Relaxed structures: Pnma PtSi(100) on Pmn21 Cu3AsS4(010)

2 cells of PtSi(100) on 1 of Cu3AsS4(010), with [001] along [001]; the film is strained by +3.0% and +1.7% in the plane and −2.2% along its normal. The learned potential PET-MAD placed the film on the substrate, for up to three pairs of terminations. DFT then relaxed up to 6 Å on each side of the interface, with the rest of the substrate held and the rest of the film rigid, and the same atoms of each slab alone.

The interface (8 As, 24 Cu, 20 Pt, 32 S and 20 Si atoms), relaxed in r2SCAN+rVV10:
104
Lattice="6.1074 0 0 0 7.3351 0 0 0 51.2" pbc="T T F"
S 0.669 1.859 6.563
S 0.67 5.47 6.565
Cu 2.725 1.772 7.281
Cu 2.726 5.554 7.281
S 3.825 3.664 7.54
As 6.079 3.664 7.646
Cu 0.078 7.332 7.773
S 3.882 7.331 7.88
Cu 3.032 3.666 9.715
S 0.753 3.672 9.767
S 0.798 7.334 9.944
As 3.042 7.333 9.959
Cu 6.064 1.872 10.884
Cu 6.062 5.469 10.889
S 3.807 1.86 10.951
S 3.804 5.471 10.951
S 0.753 1.839 13.016
S 0.753 5.497 13.016
Cu 3.01 1.821 13.075
Cu 3.01 5.515 13.075
As 0.002 3.668 14.086
S 3.871 3.668 14.059
S 3.833 0 14.167
Cu 6.101 0 14.161
S 0.779 3.668 16.176
Cu 3.048 3.668 16.182
S 0.817 0 16.284
As 3.055 0 16.257
S 3.807 1.829 17.327
Cu 6.064 1.847 17.268
S 3.807 5.506 17.327
Cu 6.064 5.488 17.268
S 0.753 1.839 19.399
S 0.753 5.497 19.399
Cu 3.01 1.821 19.458
Cu 3.01 5.515 19.458
S 3.871 3.668 20.442
S 3.833 0 20.55
Cu 6.101 0 20.543
As 0.002 3.668 20.469
As 3.055 0 22.64
S 0.779 3.668 22.558
Cu 3.048 3.668 22.565
S 0.817 0 22.667
S 3.807 1.829 23.71
Cu 6.064 1.847 23.651
S 3.807 5.506 23.71
Cu 6.064 5.488 23.651
S 0.718 1.85 25.812
Cu 2.978 1.84 25.831
Cu 2.957 5.444 25.823
S 0.712 5.478 25.777
S 3.931 3.659 26.79
S 3.796 7.303 26.815
As 0.103 3.678 27.049
Cu 6.073 7.327 26.964
As 3.03 0.504 28.849
Cu 3.632 4.079 28.941
S 0.888 7.045 29.09
S 1.679 3.413 29.811
S 4.163 6.079 29.838
S 4.847 2.691 30.73
Cu 0.942 5.362 30.778
Cu 0.374 0.921 30.977
Si 2.816 2.736 31.508
Si 3.674 6.355 31.932
Pt 2.319 0.811 32.781
Pt 5.937 2.694 32.936
Pt 2.271 4.641 32.87
Pt 5.924 6.368 32.894
Si 4.599 0.9 33.676
Si 4.597 4.524 33.654
Si 1.63 2.747 34.471
Si 1.582 6.434 34.589
Pt 2.972 0.951 35.565
Pt 5.383 2.826 35.626
Pt 2.988 4.608 35.587
Pt 5.373 6.509 35.631
Si 0.612 0.985 36.506
Si 0.612 4.645 36.5
Si 3.627 2.769 37.286
Si 3.627 6.436 37.286
Pt 2.281 0.949 38.277
Pt 5.971 2.775 38.309
Pt 2.281 4.616 38.277
Pt 5.971 6.443 38.309
Si 4.629 0.949 39.295
Si 4.629 4.616 39.295
Si 1.523 2.78 40.092
Si 1.523 6.447 40.092
Pt 2.878 0.949 40.967
Pt 5.289 2.787 41.039
Pt 2.878 4.617 40.967
Pt 5.289 6.455 41.039
Si 0.561 0.951 42.146
Si 0.561 4.619 42.146
Si 3.653 2.777 42.889
Si 3.653 6.445 42.889
Pt 2.409 0.943 43.732
Pt 2.409 4.611 43.732
Pt 5.959 2.777 43.822
Pt 5.959 6.445 43.822
Si 4.66 0.945 44.633
Si 4.66 4.613 44.633

The strained slab of Pnma PtSi(100) alone (20 Pt and 20 Si atoms), relaxed in r2SCAN+rVV10:
40
Lattice="6.1074 0 0 0 7.3351 0 0 0 26.88" pbc="T T F"
Si 2.059 2.677 6.978
Si 3.804 6.328 7.117
Pt 2.292 0.595 7.955
Pt 2.297 4.729 8.013
Pt 0.018 2.678 8.241
Pt 5.893 6.349 8.174
Si 4.588 0.936 8.813
Si 4.604 4.439 8.839
Si 1.609 6.425 9.814
Si 1.65 2.783 9.89
Pt 3.037 0.968 10.779
Pt 3.034 4.616 10.811
Pt 5.366 2.817 10.906
Pt 5.395 6.481 10.896
Si 0.642 0.963 11.744
Si 0.634 4.631 11.755
Si 3.641 2.755 12.555
Si 3.641 6.423 12.555
Pt 2.295 0.935 13.546
Pt 2.295 4.602 13.546
Pt 5.985 2.761 13.578
Pt 5.985 6.429 13.578
Si 4.643 0.935 14.564
Si 4.643 4.603 14.564
Si 1.537 2.766 15.361
Si 1.537 6.434 15.361
Pt 2.892 0.936 16.236
Pt 2.892 4.603 16.236
Pt 5.303 2.773 16.308
Pt 5.303 6.441 16.308
Si 0.575 0.937 17.415
Si 0.575 4.605 17.415
Si 3.667 2.764 18.158
Si 3.667 6.431 18.158
Pt 2.423 0.93 19.001
Pt 2.423 4.597 19.001
Pt 5.973 2.764 19.091
Pt 5.973 6.431 19.091
Si 4.675 0.932 19.902
Si 4.675 4.599 19.902
